Relaxed structures: P21 HfZrO4(001) [ferroelectric hafnia (100)] on I-43d Sc4C3(100)

2 cells of HfZrO4(001) on 1 of Sc4C3(100), with [110] along [001]; the film is strained by +0.9% and +0.5% in the plane and −0.2% along its normal. The learned potential PET-MAD placed the film on the substrate, for up to three pairs of terminations. DFT then relaxed up to 6 Å on each side of the interface, with the rest of the substrate held and the rest of the film rigid, and the same atoms of each slab alone.

The interface (39 C, 16 Hf, 64 O, 52 Sc and 16 Zr atoms), relaxed in r2SCAN+rVV10:
187
Lattice="7.1939 0 0 0 7.1939 0 0 0 57.6" pbc="T T F"
Sc 4.596 5.799 6.604
Sc 6.258 2.552 7.073
C 6.369 4.834 7.147
C 5.186 0.572 7.483
Sc 0.075 6.89 7.75
Sc 3.024 0.51 8.1
C 0.979 1.895 8.105
C 2.951 5.465 8.274
Sc 3.402 3.326 8.708
Sc 0.572 4.153 8.738
C 5.487 3.534 9.481
Sc 5.117 5.691 9.618
Sc 5.674 1.403 9.783
C 0.059 6.432 9.984
C 3.502 1.034 10.157
Sc 1.334 1.522 10.395
Sc 2.224 5.861 10.467
C 1.806 3.689 10.866
Sc 3.946 3.263 11.535
Sc 6.796 3.943 11.518
C 6.366 1.784 11.932
C 4.542 5.431 11.852
Sc 3.958 0.361 12.237
Sc 6.833 6.833 12.237
C 1.798 0 12.775
Sc 1.437 2.16 13.313
Sc 2.16 5.034 13.313
C 3.597 2.698 13.675
C 0 4.496 13.675
Sc 5.757 2.16 14.036
Sc 5.034 5.034 14.036
C 5.395 0 14.574
Sc 3.236 0.361 15.112
Sc 0.361 6.833 15.112
C 0.899 1.798 15.473
C 2.698 5.395 15.473
Sc 3.236 3.236 15.834
Sc 0.361 3.958 15.834
C 5.395 3.597 16.372
Sc 5.757 1.437 16.911
Sc 5.034 5.757 16.911
C 3.597 0.899 17.272
C 0 6.295 17.272
Sc 1.437 1.437 17.633
Sc 2.16 5.757 17.633
C 1.798 3.597 18.171
Sc 3.958 3.236 18.709
Sc 6.833 3.958 18.709
C 6.295 1.798 19.07
C 4.496 5.395 19.07
Sc 3.958 0.361 19.431
Sc 6.833 6.833 19.431
C 1.798 0 19.969
Sc 1.437 2.16 20.507
Sc 2.16 5.034 20.507
C 3.597 2.698 20.869
C 0 4.496 20.869
Sc 5.757 2.16 21.23
Sc 5.034 5.034 21.23
C 5.395 0 21.768
Sc 3.236 0.361 22.306
Sc 0.361 6.833 22.306
C 0.899 1.798 22.667
C 2.698 5.395 22.667
Sc 3.236 3.236 23.028
Sc 0.361 3.958 23.028
C 5.395 3.597 23.566
Sc 5.757 1.437 24.104
Sc 5.034 5.757 24.104
C 0.001 6.292 24.446
C 3.59 0.879 24.484
Sc 1.448 1.45 24.831
Sc 2.172 5.77 24.774
C 1.8 3.613 25.341
Sc 3.981 3.15 25.901
Sc 6.811 3.959 25.86
C 4.46 5.357 26.23
C 6.283 1.803 26.307
Sc 6.801 6.848 26.575
Sc 3.946 0.286 26.707
C 1.772 7.189 27.275
Sc 2.251 4.891 27.474
Sc 1.2 2.254 27.721
C 0.12 4.526 27.93
C 3.526 2.815 28.038
Sc 5.132 4.864 28.4
Sc 5.682 1.921 28.795
C 5.408 7.013 28.797
Sc 0.372 6.447 29.191
Sc 2.945 1.104 29.427
C 0.84 1.615 30
O 4.989 4.675 30.465
O 2.79 6.593 30.494
O 4.504 1.612 30.733
O 0.543 5.335 30.893
Hf 4.758 6.618 31.224
Hf 0.932 3.369 31.353
Hf 4.612 3.285 31.864
Hf 1.284 7.027 31.907
O 2.693 3.798 32.195
O 6.343 0.164 32.309
O 6.582 3.353 32.658
O 3.149 7.063 32.92
O 1.2 1.599 33.046
O 4.763 5.117 33.047
O 1.002 5.673 33.524
O 4.551 2.113 33.575
Zr 6.523 1.487 34.026
Zr 2.964 5.14 34.111
Zr 2.837 1.384 34.421
Zr 6.438 5.017 34.367
O 2.273 3.406 34.931
O 5.868 6.976 34.943
O 6.38 3.145 35.39
O 2.756 6.706 35.49
O 0.961 1.325 35.657
O 4.578 4.93 35.666
O 4.096 1.593 36.147
O 0.499 5.19 36.147
Hf 1.04 3.195 36.686
Hf 4.637 6.791 36.686
Hf 4.76 3.314 37.014
Hf 1.163 6.911 37.014
O 6.363 0.258 37.553
O 2.766 3.855 37.553
O 6.633 3.385 38.047
O 3.036 6.982 38.047
O 1.237 1.582 38.245
O 4.834 5.179 38.245
O 4.575 2.082 38.754
O 0.978 5.679 38.754
Zr 6.569 1.505 39.307
Zr 2.972 5.102 39.307
Zr 2.857 1.394 39.626
Zr 6.454 4.991 39.626
O 2.275 3.391 40.179
O 5.872 6.988 40.179
O 6.372 3.128 40.687
O 2.775 6.725 40.687
O 0.973 1.327 40.886
O 4.57 4.924 40.886
O 4.097 1.594 41.381
O 0.5 5.191 41.381
Hf 1.041 3.195 41.92
Hf 4.638 6.792 41.92
Hf 4.761 3.315 42.247
Hf 1.164 6.912 42.247
O 6.364 0.258 42.786
O 2.767 3.855 42.786
O 6.633 3.385 43.281
O 3.037 6.982 43.281
O 1.238 1.583 43.478
O 4.835 5.18 43.478
O 4.576 2.083 43.988
O 0.979 5.68 43.988
Zr 6.57 1.505 44.541
Zr 2.973 5.103 44.541
Zr 2.858 1.395 44.859
Zr 6.455 4.992 44.859
O 2.276 3.392 45.413
O 5.873 6.989 45.413
O 6.374 3.143 45.861
O 2.777 6.74 45.861
O 0.981 1.34 46.204
O 4.578 4.937 46.204
O 4.163 1.582 46.59
O 0.566 5.179 46.59
Hf 1.041 3.226 47.18
Hf 4.638 6.823 47.18
Hf 4.744 3.299 47.483
Hf 1.147 6.896 47.483
O 6.381 0.073 48.101
O 2.784 3.67 48.101
O 6.582 3.359 48.404
O 2.985 6.956 48.404
O 1.163 1.515 48.946
O 4.76 5.112 48.946
O 4.633 1.862 49.203
O 1.036 5.459 49.203
Zr 6.496 1.519 49.909
Zr 2.899 5.116 49.909
Zr 2.885 1.428 50.043
Zr 6.482 5.025 50.043
O 2.798 3.338 50.829
O 6.395 6.935 50.829
O 6.545 3.28 50.995
O 2.948 6.877 50.995

The strained slab of P21 HfZrO4(001) [ferroelectric hafnia (100)] alone (16 Hf, 64 O and 16 Zr atoms), relaxed in r2SCAN+rVV10:
96
Lattice="7.1939 0 0 0 7.1939 0 0 0 33.6" pbc="T T F"
O 1.167 1.393 6.589
O 4.765 4.985 6.589
O 4.628 1.47 6.792
O 1.032 5.071 6.791
Hf 1.116 3.15 7.508
Hf 4.713 6.742 7.509
Hf 4.717 3.257 7.685
Hf 1.121 6.859 7.684
O 2.84 3.555 8.373
O 6.437 7.152 8.373
O 6.609 3.276 8.592
O 3.012 6.872 8.592
O 1.196 1.483 9.156
O 4.792 5.082 9.156
O 4.617 1.911 9.496
O 1.02 5.507 9.495
Zr 6.566 1.462 10.105
Zr 2.969 5.06 10.105
Zr 2.869 1.405 10.38
Zr 6.466 5.002 10.379
O 2.329 3.346 10.985
O 5.926 6.943 10.985
O 6.407 3.124 11.391
O 2.811 6.721 11.391
O 0.984 1.31 11.722
O 4.58 4.907 11.722
O 4.122 1.573 12.17
O 0.525 5.17 12.17
Hf 1.066 3.174 12.709
Hf 4.663 6.771 12.709
Hf 4.786 3.293 13.037
Hf 1.189 6.89 13.037
O 6.389 0.237 13.576
O 2.792 3.834 13.576
O 6.659 3.364 14.07
O 3.062 6.961 14.07
O 1.263 1.561 14.268
O 4.86 5.158 14.268
O 4.601 2.061 14.777
O 1.004 5.658 14.777
Zr 6.595 1.484 15.33
Zr 2.998 5.081 15.33
Zr 2.883 1.373 15.649
Zr 6.48 4.97 15.649
O 2.301 3.37 16.202
O 5.898 6.967 16.202
O 6.399 3.108 16.71
O 2.802 6.705 16.71
O 0.999 1.306 16.909
O 4.596 4.903 16.909
O 4.123 1.573 17.404
O 0.526 5.17 17.404
Hf 1.067 3.175 17.943
Hf 4.664 6.771 17.943
Hf 4.787 3.294 18.27
Hf 1.19 6.891 18.27
O 6.39 0.238 18.809
O 2.793 3.835 18.809
O 6.66 3.365 19.304
O 3.063 6.962 19.304
O 1.264 1.562 19.501
O 4.861 5.159 19.501
O 4.602 2.062 20.01
O 1.005 5.659 20.01
Zr 6.596 1.485 20.564
Zr 2.999 5.082 20.564
Zr 2.884 1.374 20.882
Zr 6.481 4.971 20.882
O 2.302 3.371 21.436
O 5.899 6.968 21.436
O 6.401 3.122 21.884
O 2.804 6.719 21.884
O 1.007 1.319 22.227
O 4.604 4.916 22.227
O 4.189 1.561 22.613
O 0.592 5.158 22.613
Hf 1.067 3.205 23.203
Hf 4.664 6.802 23.203
Hf 4.77 3.278 23.506
Hf 1.173 6.875 23.506
O 6.407 0.052 24.124
O 2.81 3.649 24.124
O 6.608 3.338 24.427
O 3.011 6.935 24.427
O 1.19 1.495 24.969
O 4.787 5.092 24.969
O 4.659 1.841 25.226
O 1.062 5.438 25.226
Zr 6.522 1.499 25.932
Zr 2.925 5.096 25.932
Zr 2.911 1.407 26.066
Zr 6.508 5.004 26.066
O 2.824 3.317 26.852
O 6.421 6.914 26.852
O 6.571 3.259 27.018
O 2.974 6.856 27.018

The interface (39 C, 16 Hf, 64 O, 52 Sc and 16 Zr atoms), relaxed in r2SCAN+rVV10:
187
Lattice="7.1939 0 0 0 7.1939 0 0 0 57.6" pbc="T T F"
Sc 4.596 5.799 6.556
Sc 6.258 2.552 7.025
C 6.369 4.834 7.099
C 5.186 0.572 7.435
Sc 0.075 6.89 7.703
Sc 3.024 0.51 8.052
C 0.979 1.895 8.058
C 2.951 5.465 8.226
Sc 3.402 3.326 8.66
Sc 0.572 4.153 8.69
C 5.487 3.534 9.433
Sc 5.117 5.691 9.57
Sc 5.674 1.403 9.735
C 0.059 6.432 9.936
C 3.502 1.034 10.109
Sc 1.334 1.522 10.347
Sc 2.224 5.861 10.42
C 1.806 3.689 10.818
Sc 3.946 3.263 11.487
Sc 6.796 3.943 11.471
C 4.542 5.431 11.804
C 6.366 1.784 11.885
Sc 3.958 0.361 12.19
Sc 6.833 6.833 12.19
C 1.798 0 12.728
Sc 1.437 2.16 13.266
Sc 2.16 5.034 13.266
C 3.597 2.698 13.627
C 0 4.496 13.627
Sc 5.757 2.16 13.988
Sc 5.034 5.034 13.988
C 5.395 0 14.526
Sc 3.236 0.361 15.064
Sc 0.361 6.833 15.064
C 0.899 1.798 15.425
C 2.698 5.395 15.425
Sc 3.236 3.236 15.787
Sc 0.361 3.958 15.787
C 5.395 3.597 16.325
Sc 5.757 1.437 16.863
Sc 5.034 5.757 16.863
C 3.597 0.899 17.224
C 0 6.295 17.224
Sc 1.437 1.437 17.585
Sc 2.16 5.757 17.585
C 1.798 3.597 18.123
Sc 3.958 3.236 18.661
Sc 6.833 3.958 18.661
C 6.295 1.798 19.022
C 4.496 5.395 19.022
Sc 3.958 0.361 19.384
Sc 6.833 6.833 19.384
C 1.798 0 19.922
Sc 1.437 2.16 20.46
Sc 2.16 5.034 20.46
C 3.597 2.698 20.821
C 0 4.496 20.821
Sc 5.757 2.16 21.182
Sc 5.034 5.034 21.182
C 5.395 0 21.72
Sc 3.236 0.361 22.258
Sc 0.361 6.833 22.258
C 0.899 1.798 22.619
C 2.698 5.395 22.619
Sc 3.236 3.236 22.98
Sc 0.361 3.958 22.98
C 5.395 3.597 23.519
Sc 5.757 1.437 24.057
Sc 5.034 5.757 24.057
C 3.585 0.891 24.424
C 0.006 6.3 24.401
Sc 2.172 5.754 24.743
Sc 1.438 1.458 24.776
C 1.79 3.613 25.302
Sc 3.955 3.198 25.841
Sc 6.81 3.94 25.827
C 6.294 1.781 26.239
C 4.472 5.367 26.192
Sc 6.833 6.803 26.529
Sc 3.954 0.328 26.606
C 1.798 7.153 27.282
Sc 2.125 4.95 27.539
Sc 1.395 2.178 27.712
C 3.588 2.62 27.927
C 0.017 4.625 27.857
Sc 5.068 4.919 28.361
Sc 5.752 2.142 28.463
C 5.283 7.128 28.775
Sc 0.166 6.733 29.261
Sc 3.229 0.66 29.369
C 0.744 1.612 29.815
O 5.211 3.863 30.337
O 3.131 6.041 30.475
O 7.146 5.71 30.971
O 3.506 1.683 31.069
Zr 5.07 5.792 31.454
Zr 1.598 2.222 31.613
Zr 5.222 2.422 31.844
Zr 1.678 5.931 31.959
O 5.731 0.372 32.337
O 2.247 4.037 32.344
O 1.699 0.611 32.919
O 5.309 4.289 32.926
O 7.074 2.447 33.057
O 3.529 6.042 33.166
O 3.969 2.216 33.606
O 0.359 5.766 33.657
Hf 6.983 0.558 34.101
Hf 3.434 4.189 34.167
Hf 3.304 0.476 34.472
Hf 6.883 4.045 34.477
O 1.696 3.505 34.984
O 5.292 7.123 35.017
O 1.415 0.39 35.492
O 5.016 3.979 35.52
O 6.822 2.188 35.694
O 3.23 5.788 35.721
O 3.485 1.683 36.21
O 7.082 5.28 36.21
Zr 1.49 2.26 36.763
Zr 5.087 5.857 36.763
Zr 5.202 2.371 37.082
Zr 1.605 5.968 37.082
O 5.784 0.374 37.635
O 2.187 3.971 37.635
O 1.687 0.636 38.143
O 5.284 4.233 38.143
O 7.086 2.438 38.342
O 3.489 6.035 38.342
O 3.962 2.171 38.837
O 0.365 5.768 38.837
Hf 7.018 0.569 39.376
Hf 3.421 4.167 39.376
Hf 3.299 0.45 39.703
Hf 6.896 4.047 39.703
O 1.695 3.506 40.242
O 5.292 7.103 40.242
O 1.426 0.379 40.737
O 5.023 3.976 40.737
O 6.821 2.182 40.934
O 3.224 5.779 40.934
O 3.484 1.682 41.443
O 7.081 5.279 41.443
Zr 1.489 2.259 41.996
Zr 5.086 5.856 41.996
Zr 5.201 2.37 42.315
Zr 1.604 5.967 42.315
O 5.784 0.373 42.869
O 2.186 3.97 42.869
O 1.686 0.636 43.376
O 5.283 4.232 43.376
O 7.085 2.437 43.575
O 3.489 6.034 43.575
O 3.961 2.17 44.07
O 0.364 5.767 44.07
Hf 7.017 0.569 44.61
Hf 3.42 4.166 44.61
Hf 3.298 0.449 44.937
Hf 6.895 4.046 44.937
O 1.695 3.506 45.476
O 5.292 7.102 45.476
O 1.438 0.366 45.922
O 5.035 3.963 45.922
O 6.844 2.187 46.255
O 3.247 5.785 46.255
O 3.469 1.721 46.661
O 7.066 5.318 46.661
Zr 1.528 2.254 47.267
Zr 5.125 5.851 47.267
Zr 5.185 2.354 47.54
Zr 1.588 5.951 47.54
O 5.608 0.404 48.164
O 2.011 4.001 48.164
O 1.598 0.58 48.488
O 5.195 4.177 48.488
O 6.994 2.39 49.057
O 3.397 5.987 49.057
O 3.677 2.222 49.278
O 0.08 5.819 49.278
Hf 6.983 0.502 49.965
Hf 3.386 4.099 49.965
Hf 3.285 0.496 50.144
Hf 6.882 4.093 50.144
O 5.192 0.419 50.877
O 1.595 4.016 50.877
O 1.518 0.548 51.062
O 5.115 4.145 51.062

The strained slab of P21 HfZrO4(001) [ferroelectric hafnia (100)] alone (16 Hf, 64 O and 16 Zr atoms), relaxed in r2SCAN+rVV10:
96
Lattice="7.1939 0 0 0 7.1939 0 0 0 33.6" pbc="T T F"
O 6.899 2.432 6.603
O 4.013 5.806 6.6
O 3.348 2.006 6.745
O 0.395 5.802 6.655
Zr 2.242 5.907 7.521
Zr 5.123 2.215 7.638
Zr 1.456 2.261 7.551
Zr 5.816 5.747 7.56
O 5.704 0.397 8.303
O 2.114 4.024 8.288
O 1.701 0.482 8.606
O 5.287 4.049 8.64
O 7.185 2.333 9.188
O 3.499 5.937 9.223
O 7.167 5.711 9.403
O 3.84 2.116 9.47
Hf 7.013 0.486 10.068
Hf 3.424 4.087 10.075
Hf 3.325 0.399 10.405
Hf 6.901 3.972 10.401
O 1.699 3.542 10.96
O 5.288 7.151 10.982
O 1.437 0.323 11.363
O 5.036 3.93 11.384
O 6.851 2.144 11.708
O 3.259 5.741 11.72
O 3.496 1.642 12.155
O 7.093 5.239 12.155
Zr 1.502 2.219 12.708
Zr 5.099 5.816 12.708
Zr 5.214 2.33 13.026
Zr 1.617 5.927 13.026
O 5.796 0.333 13.58
O 2.199 3.93 13.58
O 1.699 0.596 14.088
O 5.295 4.193 14.088
O 7.098 2.397 14.287
O 3.501 5.994 14.287
O 3.974 2.13 14.781
O 0.377 5.727 14.781
Hf 7.03 0.529 15.321
Hf 3.433 4.126 15.321
Hf 3.31 0.41 15.648
Hf 6.907 4.007 15.648
O 1.707 3.466 16.187
O 5.304 7.063 16.187
O 1.437 0.339 16.682
O 5.034 3.936 16.682
O 6.833 2.141 16.879
O 3.236 5.738 16.879
O 3.495 1.641 17.388
O 7.092 5.238 17.388
Zr 1.501 2.219 17.941
Zr 5.098 5.816 17.941
Zr 5.213 2.329 18.26
Zr 1.616 5.926 18.26
O 5.795 0.333 18.814
O 2.198 3.93 18.814
O 1.698 0.595 19.321
O 5.295 4.192 19.321
O 7.097 2.396 19.52
O 3.5 5.993 19.52
O 3.973 2.129 20.015
O 0.376 5.726 20.015
Hf 7.029 0.528 20.554
Hf 3.432 4.125 20.554
Hf 3.309 0.409 20.882
Hf 6.907 4.006 20.882
O 1.706 3.465 21.421
O 5.303 7.062 21.421
O 1.45 0.326 21.867
O 5.047 3.923 21.867
O 6.856 2.147 22.2
O 3.259 5.744 22.2
O 3.48 1.681 22.606
O 7.077 5.278 22.606
Zr 1.54 2.214 23.212
Zr 5.137 5.811 23.212
Zr 5.197 2.314 23.485
Zr 1.6 5.911 23.485
O 5.62 0.363 24.109
O 2.023 3.96 24.109
O 1.61 0.539 24.433
O 5.207 4.136 24.433
O 7.005 2.35 25.002
O 3.408 5.947 25.002
O 3.689 2.182 25.223
O 0.092 5.779 25.223
Hf 6.995 0.462 25.91
Hf 3.398 4.059 25.91
Hf 3.297 0.455 26.089
Hf 6.894 4.052 26.089
O 5.203 0.379 26.822
O 1.606 3.976 26.822
O 1.53 0.508 27.007
O 5.127 4.105 27.007
